Relaxed structures: P4/mmm MnIr(110) on I4/mmm Ba2HfS4(110)

4 cells of MnIr(110) on 1 of Ba2HfS4(110), with [001] along [1-10]; the film is strained by +2.0% and −3.3% in the plane and +0.7% along its normal. The learned potential PET-MAD placed the film on the substrate, for up to three pairs of terminations. DFT then relaxed up to 6 Å on each side of the interface, with the rest of the substrate held and the rest of the film rigid, and the same atoms of each slab alone.

The interface (14 Ba, 7 Hf, 24 Ir, 24 Mn and 28 S atoms), relaxed in r2SCAN+rVV10:
97
Lattice="6.9609 0 0 -3.4805 7.8686 0 0 0 48" pbc="T T F"
S 4.842 0.003 6.569
Hf 3.218 7.863 8.031
S 0.206 2.449 8.112
S 3.692 5.415 8.095
Ba 3.598 2.325 8.301
Ba 0.119 5.538 8.303
S -1.565 7.867 9.622
S 1.929 7.857 10.017
Hf -0.047 7.864 11.523
Ba 0.073 2.216 11.599
S 3.504 2.57 11.581
S 0.015 5.291 11.589
Ba 3.56 5.645 11.604
S 1.74 0 13.299
S 5.221 0 13.299
Hf 0 0 15.039
Ba 3.481 2.238 15.039
S 0 2.557 15.039
S 3.481 5.312 15.039
Ba 0 5.631 15.039
S 1.74 0 16.78
S 5.221 0 16.78
Hf 3.481 0 18.52
Ba 0 2.238 18.52
S 3.48 2.557 18.52
S 0 5.312 18.52
Ba 3.481 5.631 18.52
S 1.74 0 20.26
S 5.221 0 20.26
Hf 0 0 22
Ba 3.481 2.238 22
S 0 2.557 22
S 3.481 5.312 22
Ba 0 5.631 22
S 1.74 0 23.741
S 5.221 0 23.741
Ba 3.495 5.689 25.312
Ba 0.017 2.175 25.381
S 3.45 2.572 25.4
S -0.022 5.287 25.44
Hf 0.012 7.846 25.54
S 1.888 7.855 27.153
S -1.761 7.825 27.327
Ba 3.367 2.4 28.536
Ba -0.009 5.632 28.677
S 0.133 2.612 29.064
Hf 6.914 0.083 29.256
S 3.4 5.359 29.445
S 4.545 0.239 30.295
Mn 1.021 2.296 31.352
Mn -2.433 6.103 31.507
Ir 2.598 0.272 31.623
Ir 2.748 4.205 31.616
Mn 4.503 2.259 31.741
Ir -0.662 4.257 31.743
Ir 6.342 0.276 31.835
Mn 1.027 6.202 31.792
Mn 4.435 0.302 33.645
Ir -0.674 2.255 33.633
Ir 2.678 2.275 33.559
Mn 4.478 4.19 33.59
Mn 1.038 4.25 33.629
Ir -0.776 6.176 33.621
Ir 2.8 6.187 33.646
Mn 1.051 0.289 33.689
Mn 4.486 2.257 35.539
Ir 2.757 0.286 35.603
Ir 6.233 0.289 35.592
Mn 1.019 2.256 35.586
Ir -0.725 4.219 35.589
Ir 2.759 4.221 35.589
Mn -2.465 6.187 35.596
Mn 1.013 6.19 35.558
Mn 1.014 0.285 37.527
Mn 4.495 0.285 37.527
Ir -0.726 2.253 37.527
Ir 2.755 2.253 37.527
Mn 1.014 4.22 37.527
Mn 4.495 4.22 37.527
Ir -0.726 6.187 37.527
Ir 2.755 6.187 37.527
Ir 2.755 0.285 39.471
Ir 6.235 0.285 39.471
Mn 1.014 2.253 39.471
Mn 4.495 2.253 39.471
Ir -0.726 4.22 39.471
Ir 2.755 4.22 39.471
Mn -2.466 6.187 39.471
Mn 1.015 6.187 39.471
Mn 1.014 0.285 41.414
Mn 4.495 0.285 41.414
Ir -0.726 2.253 41.414
Ir 2.755 2.253 41.414
Mn 1.014 4.22 41.414
Mn 4.495 4.22 41.414
Ir -0.726 6.187 41.414
Ir 2.755 6.187 41.414

The slab of I4/mmm Ba2HfS4(110) alone (14 Ba, 7 Hf and 28 S atoms), relaxed in r2SCAN+rVV10:
49
Lattice="6.9609 0 0 -3.4805 7.8686 0 0 0 38.4" pbc="T T F"
S 4.842 0.003 7.255
Hf 3.218 7.863 8.717
S 0.206 2.449 8.797
S 3.692 5.415 8.781
Ba 3.598 2.325 8.986
Ba 0.119 5.538 8.989
S -1.565 7.867 10.307
S 1.929 7.857 10.702
Hf -0.047 7.864 12.209
Ba 0.073 2.216 12.285
S 3.504 2.57 12.267
S 0.015 5.291 12.274
Ba 3.56 5.645 12.29
S 1.74 0 13.985
S 5.221 0 13.985
Hf 0 0 15.725
Ba 3.481 2.238 15.725
S 0 2.557 15.725
S 3.481 5.312 15.725
Ba 0 5.631 15.725
S 1.74 0 17.465
S 5.221 0 17.465
Hf 3.481 0 19.205
Ba 0 2.238 19.205
S 3.48 2.557 19.205
S 0 5.312 19.205
Ba 3.481 5.631 19.205
S 1.74 0 20.946
S 5.221 0 20.946
Hf 0 0 22.686
Ba 3.481 2.238 22.686
S 0 2.557 22.686
S 3.481 5.312 22.686
Ba 0 5.631 22.686
S 1.74 0 24.426
S 5.221 0 24.426
Ba 0.076 2.219 26.13
S 3.509 2.569 26.139
S 0.022 5.296 26.135
Ba 3.559 5.644 26.125
Hf -0.043 7.866 26.197
S 1.912 7.861 27.72
S -1.57 7.868 28.086
Ba 3.589 2.324 29.428
Ba 0.105 5.543 29.428
S 0.222 2.452 29.599
S 3.708 5.414 29.608
Hf 3.214 7.866 29.696
S 1.363 7.868 31.153

The strained slab of P4/mmm MnIr(110) alone (24 Ir and 24 Mn atoms), relaxed in r2SCAN+rVV10:
48
Lattice="6.9609 0 0 -3.4805 7.8686 0 0 0 23.04" pbc="T T F"
Mn 0.891 2.258 6.56
Mn 4.371 2.258 6.56
Mn -2.59 6.192 6.56
Mn 0.891 6.192 6.56
Ir 2.631 0.291 6.725
Ir 6.112 0.291 6.725
Ir -0.849 4.225 6.725
Ir 2.631 4.225 6.725
Mn 0.891 0.29 8.602
Mn 4.371 0.29 8.602
Ir -0.85 2.258 8.597
Ir 2.631 2.258 8.597
Mn 0.891 4.225 8.602
Mn 4.371 4.225 8.602
Ir -0.849 6.192 8.597
Ir 2.631 6.192 8.597
Mn 0.891 2.257 10.534
Mn 4.371 2.257 10.534
Mn -2.59 6.192 10.534
Mn 0.891 6.192 10.534
Ir 2.631 0.29 10.558
Ir 6.112 0.29 10.558
Ir -0.849 4.225 10.558
Ir 2.631 4.225 10.558
Mn 0.891 0.291 12.492
Mn 4.372 0.291 12.492
Ir -0.849 2.258 12.492
Ir 2.631 2.258 12.492
Mn 0.891 4.225 12.492
Mn 4.372 4.225 12.492
Ir -0.849 6.192 12.492
Ir 2.631 6.192 12.492
Ir 2.631 0.291 14.435
Ir 6.112 0.291 14.435
Mn 0.891 2.258 14.435
Mn 4.372 2.258 14.435
Ir -0.849 4.225 14.435
Ir 2.631 4.225 14.435
Mn -2.589 6.192 14.435
Mn 0.891 6.192 14.435
Mn 0.891 0.291 16.378
Mn 4.372 0.291 16.378
Ir -0.849 2.258 16.378
Ir 2.631 2.258 16.378
Mn 0.891 4.225 16.378
Mn 4.372 4.225 16.378
Ir -0.849 6.192 16.378
Ir 2.631 6.192 16.378
